Relaxed structures from a DFT study of a free-standing 0.67 nm thick (010) film of NiSi (Pnma); 4 atomic layers, with 3.5 N atoms/nm² adsorbed in an ordered layer on the top face

They can include metastable forms, forms that only their symmetry keeps from distorting, and reference structures, such as a clean host or a free molecule. Many lattices were held, and may come from another functional.

A film (1 N, 8 Ni and 8 Si atoms), relaxed in PBEsol:
17
Lattice="5.1166 0 0 0 5.5713 0 0 0 20" pbc="T T F"
Si 4.348 0.324 7.464
Si 1.807 2.34 7.48
Ni 0.05 3.785 7.548
Ni 2.607 4.459 7.543
Ni 2.746 0.989 9.062
Ni 0.132 1.678 9.057
Si 3.614 3.261 9.142
Si 1.065 5.056 9.094
Si 1.715 2.276 10.57
Ni 0.077 3.858 10.716
Si 4.313 0.472 10.806
Ni 2.618 4.485 10.862
Ni 2.678 1.055 12.249
Ni 0.199 1.857 12.4
Si 0.9 5.227 12.42
Si 2.356 3.171 12.764
N 0.683 3.648 13.175

A film (1 N, 8 Ni and 8 Si atoms), relaxed in PBEsol:
17
Lattice="5.1166 0 0 0 5.5713 0 0 0 20" pbc="T T F"
Si 4.291 0.31 7.63
Si 1.731 2.34 7.585
Ni 2.562 4.448 7.649
Ni 5.107 3.777 7.719
Ni 2.671 1.009 9.198
Ni 0.121 1.679 9.16
Si 1.047 5.054 9.193
Si 3.511 3.19 9.253
Si 4.256 0.389 10.765
Ni 0.04 3.756 10.764
Si 1.724 2.219 10.921
Ni 2.559 4.439 10.979
Ni 0.037 1.66 12.364
Ni 2.753 0.903 12.51
Si 0.877 5.153 12.462
Si 3.899 3.92 12.79
N 3.675 2.303 13.265

A film (1 N, 8 Ni and 8 Si atoms), relaxed in PBEsol:
17
Lattice="5.1166 0 0 0 5.5713 0 0 0 20" pbc="T T F"
Si 4.183 0.466 7.625
Si 1.55 2.432 7.611
Ni 4.975 3.892 7.663
Ni 2.422 4.577 7.659
Ni 2.538 1.132 9.2
Si 3.417 3.278 9.163
Si 0.85 5.177 9.174
Ni 5.103 1.775 9.308
Ni 2.404 4.589 10.725
Ni 4.99 3.842 10.834
Si 4.067 0.509 10.902
Si 1.672 2.412 10.889
Ni 0.063 1.794 12.401
Si 0.649 5.146 12.514
N 2.227 2.141 12.577
Si 3.366 3.552 12.572
Ni 2.782 0.298 12.85

A film (1 N, 8 Ni and 8 Si atoms), relaxed in PBEsol:
17
Lattice="5.1166 0 0 0 5.5713 0 0 0 20" pbc="T T F"
Si 4.231 0.392 7.551
Si 1.619 2.391 7.575
Ni 5.013 3.833 7.63
Ni 2.463 4.508 7.613
Ni 2.571 1.047 9.121
Ni 0.02 1.728 9.194
Si 3.468 3.252 9.178
Si 0.908 5.065 9.191
Si 4.156 0.44 10.764
Si 1.63 2.29 10.832
Ni 2.474 4.494 10.808
Ni 5.031 3.821 10.938
Ni 0.056 1.653 12.345
Ni 2.653 1.025 12.4
Si 3.396 3.189 12.506
Si 0.831 5.089 12.586
N 2.475 4.652 12.971

A film (1 N, 8 Ni and 8 Si atoms), relaxed in r2SCAN:
17
Lattice="5.1166 0 0 0 5.5713 0 0 0 20" pbc="T T F"
Si 4.23 0.382 7.54
Si 1.621 2.396 7.564
Ni 5.017 3.836 7.632
Ni 2.464 4.505 7.615
Ni 2.565 1.056 9.121
Ni 0.017 1.717 9.181
Si 3.465 3.241 9.168
Si 0.903 5.073 9.188
Si 4.163 0.436 10.763
Si 1.628 2.298 10.836
Ni 2.483 4.485 10.796
Ni 5.034 3.83 10.951
Ni 0.052 1.646 12.348
Ni 2.652 1.039 12.398
Si 3.386 3.197 12.512
Si 0.844 5.091 12.599
N 2.468 4.642 12.99
